Relaxed crystal structures

NaIn3O2F6 (P-3m1), relaxed in r2SCAN:
{"group": "P-3m1", "cell": {"a": 6.472, "c": 4.837}, "sites": [["Na", "1a", 0, 0, 0], ["In", "3f", 0.5, 0, 0.5], ["O", "2d", "1/3", "2/3", 0.3132], ["F", "6i", 0.1694, 0.8306, 0.7342]]}

NaInSnO4 (Pnma), relaxed in r2SCAN:
{"group": "Pnma", "cell": {"a": 9.7, "b": 3.181, "c": 11.273}, "sites": [["Na", "4c", 0.7617, 0.25, 0.6435], ["In", "4c", 0.4156, 0.25, 0.1024], ["Sn", "4c", 0.4413, 0.25, 0.617], ["O", "4c", 0.1889, 0.25, 0.157], ["O", "4c", 0.1225, 0.25, 0.4782], ["O", "4c", 0.5384, 0.25, 0.7747], ["O", "4c", 0.4217, 0.25, 0.4326]]}

Na2InReO6 (P21/c), relaxed in r2SCAN:
{"group": "P2_1/n", "cell": {"a": 5.443, "b": 5.56, "c": 7.781, "beta": 89.88}, "sites": [["Re", "2a", 0, 0, 0], ["In", "2d", 0, 0, 0.5], ["Na", "4e", 0.5096, 0.9579, 0.2494], ["O", "4e", 0.087, 0.024, 0.2319], ["O", "4e", 0.722, 0.1884, 0.0427], ["O", "4e", 0.1837, 0.2769, 0.9526]]}

NaBi2InO6 (P21), relaxed in r2SCAN:
{"group": "P2_1", "cell": {"a": 5.695, "b": 5.792, "c": 8.22, "beta": 90.29}, "sites": [["Bi", "2a", 0.7479, 0, 0.7609], ["In", "2a", 0.7416, 0.0094, 0.2368], ["Na", "2a", 0.2397, 0.9779, -0.007], ["Bi", "2a", 0.2399, 0.065, 0.514], ["O", "2a", 0.8451, 0.0697, 0.9953], ["O", "2a", 0.6506, 0.9608, 0.5035], ["O", "2a", 0.4218, 0.1695, 0.7695], ["O", "2a", 0.0474, 0.7982, 0.6881], ["O", "2a", 0.9663, 0.2766, 0.6798], ["O", "2a", 0.5884, 0.6794, 0.7909]]}

NaBi2InO6 (R3), relaxed in r2SCAN:
{"group": "R3", "cell": {"a": 5.781, "c": 14.467}, "sites": [["Bi", "3a", 0, 0, 0], ["Na", "3a", 0, 0, 0.4922], ["In", "3a", 0, 0, 0.2234], ["Bi", "3a", 0, 0, 0.7165], ["O", "9b", 0.4092, 0.02, 0.9597], ["O", "9b", 0.973, 0.5779, 0.45]]}

Na2InNpO6 (P21/c), relaxed in r2SCAN:
{"group": "P2_1/n", "cell": {"a": 5.609, "b": 5.745, "c": 8.023, "beta": 90.21}, "sites": [["Np", "2a", 0, 0, 0], ["In", "2d", 0, 0, 0.5], ["Na", "4e", 0.5101, 0.9577, 0.2486], ["O", "4e", 0.097, 0.0325, 0.241], ["O", "4e", 0.7103, 0.1948, 0.0483], ["O", "4e", 0.1904, 0.2869, 0.9475]]}

NaBi2InO6 (P3), relaxed in r2SCAN:
{"group": "P3", "cell": {"a": 5.789, "c": 14.293}, "sites": [["Bi", "1a", 0, 0, 0.015], ["Na", "1b", "1/3", "2/3", 0.1847], ["Na", "1c", "2/3", "1/3", 0.357], ["Bi", "1a", 0, 0, 0.5128], ["Na", "1b", "1/3", "2/3", 0.6255], ["Bi", "1c", "2/3", "1/3", 0.8489], ["Bi", "1c", "2/3", "1/3", 0.0797], ["In", "1a", 0, 0, 0.2519], ["Bi", "1b", "1/3", "2/3", 0.3959], ["In", "1c", "2/3", "1/3", 0.5723], ["Bi", "1a", 0, 0, 0.7368], ["In", "1b", "1/3", "2/3", 0.9], ["O", "3d", 0.4303, 0.0346, 0.9735], ["O", "3d", 0.2974, 0.2451, 0.1327], ["O", "3d", 0.0598, 0.3543, 0.3114], ["O", "3d", 0.0077, 0.6016, 0.4846], ["O", "3d", 0.7552, 0.7006, 0.6401], ["O", "3d", 0.6769, 0.939, 0.8204]]}

NaBi2InO6 (R3), relaxed in r2SCAN:
{"group": "R3", "cell": {"a": 5.781, "c": 28.46}, "sites": [["Bi", "3a", 0, 0, 0.0075], ["Na", "3a", 0, 0, 0.76], ["Na", "3a", 0, 0, 0.5114], ["Bi", "3a", 0, 0, 0.2561], ["Bi", "3a", 0, 0, 0.3741], ["In", "3a", 0, 0, 0.1258], ["Bi", "3a", 0, 0, 0.8668], ["In", "3a", 0, 0, 0.6198], ["O", "9b", 0.5732, 0.9653, 0.9886], ["O", "9b", 0.035, 0.4194, 0.7349], ["O", "9b", 0.6064, 0.9843, 0.4924], ["O", "9b", 0.9922, 0.3968, 0.2445]]}
